Relaxed crystal structures

LuOCl (R-3m), relaxed in r2SCAN:
{"group": "R-3m", "cell": {"a": 3.714, "c": 28.626}, "sites": [["Lu", "6c", 0, 0, 0.1176], ["O", "6c", 0, 0, 0.1959], ["Cl", "6c", 0, 0, 0.391]]}

LuOCl (Pmmn), relaxed in r2SCAN:
{"group": "Pmmn", "origin": 2, "cell": {"a": 4.13, "b": 3.671, "c": 8.628}, "sites": [["Lu", "2b", 0.25, 0.75, 0.1188], ["O", "2a", 0.25, 0.25, 0.967], ["Cl", "2a", 0.25, 0.25, 0.3354]]}

LuOCl (P4/nmm), relaxed in r2SCAN:
{"group": "P4/nmm", "origin": 2, "cell": {"a": 3.815, "c": 6.67}, "sites": [["Lu", "2c", 0.25, 0.25, 0.1654], ["O", "2a", 0.75, 0.25, 0], ["Cl", "2c", 0.25, 0.25, 0.6309]]}

YAcO2Cl2 (Pmma), relaxed in r2SCAN:
{"group": "Pmma", "cell": {"a": 5.801, "b": 5.806, "c": 6.946}, "sites": [["Ac", "2e", 0.25, 0, 0.1911], ["Y", "2f", 0.25, 0.5, 0.8542], ["O", "4g", 0, 0.2643, 0], ["Cl", "2e", 0.25, 0, 0.6439], ["Cl", "2f", 0.25, 0.5, 0.3824]]}

LuYO2Cl2 (Pmmn), relaxed in r2SCAN:
{"group": "Pmmn", "origin": 2, "cell": {"a": 3.955, "b": 3.794, "c": 15.406}, "sites": [["Y", "2a", 0.25, 0.25, 0.1475], ["Lu", "2a", 0.25, 0.25, 0.7109], ["O", "2b", 0.25, 0.75, 0.7867], ["O", "2b", 0.25, 0.75, 0.2281], ["Cl", "2a", 0.25, 0.25, 0.9423], ["Cl", "2b", 0.25, 0.75, 0.5899]]}

YAcO2Cl2 (Imma), relaxed in r2SCAN:
{"group": "Imma", "cell": {"a": 5.746, "b": 5.808, "c": 14.18}, "sites": [["Ac", "4e", 0, 0.25, 0.3452], ["Y", "4e", 0, 0.25, 0.821], ["O", "8g", 0.25, 0.5134, 0.25], ["Cl", "4e", 0, 0.25, 0.5683], ["Cl", "4e", 0, 0.25, 0.0662]]}

LaYO2Cl2 (Pmma), relaxed in r2SCAN:
{"group": "Pmma", "cell": {"a": 5.685, "b": 5.684, "c": 6.801}, "sites": [["La", "2e", 0.25, 0, 0.1825], ["Y", "2f", 0.25, 0.5, 0.8436], ["O", "4g", 0, 0.2591, 0], ["Cl", "2e", 0.25, 0, 0.6385], ["Cl", "2f", 0.25, 0.5, 0.3789]]}

YAcO2Cl2 (Pmc21), relaxed in r2SCAN:
{"group": "Pmc2_1", "cell": {"a": 5.81, "b": 6.89, "c": 5.864}, "sites": [["Ac", "2a", 0, 0.1913, 0.25], ["Y", "2b", 0.5, 0.8553, 0.2343], ["O", "4c", 0.264, 0.0106, -0.004], ["Cl", "2a", 0, 0.6441, 0.2444], ["Cl", "2b", 0.5, 0.39, 0.3358]]}

YAcO2Cl2 (Ima2), relaxed in r2SCAN:
{"group": "Ima2", "cell": {"a": 5.744, "b": 14.13, "c": 5.832}, "sites": [["Ac", "4b", 0.25, 0.0957, 0], ["Y", "4b", 0.25, 0.9291, 0.4947], ["O", "4a", 0, 0, 0.2626], ["O", "4a", 0, 0, 0.7377], ["Cl", "4b", 0.25, 0.1814, 0.5017], ["Cl", "4b", 0.25, 0.8136, 0.0612]]}

LuAcO2Cl2 (Pmc21), relaxed in r2SCAN:
{"group": "Pmc2_1", "cell": {"a": 5.763, "b": 6.993, "c": 5.802}, "sites": [["Ac", "2a", 0, 0.1939, 0.25], ["Lu", "2b", 0.5, 0.8654, 0.2279], ["O", "4c", 0.2649, 0.0137, 0.9939], ["Cl", "2a", 0, 0.6434, 0.2462], ["Cl", "2b", 0.5, 0.3848, 0.3605]]}
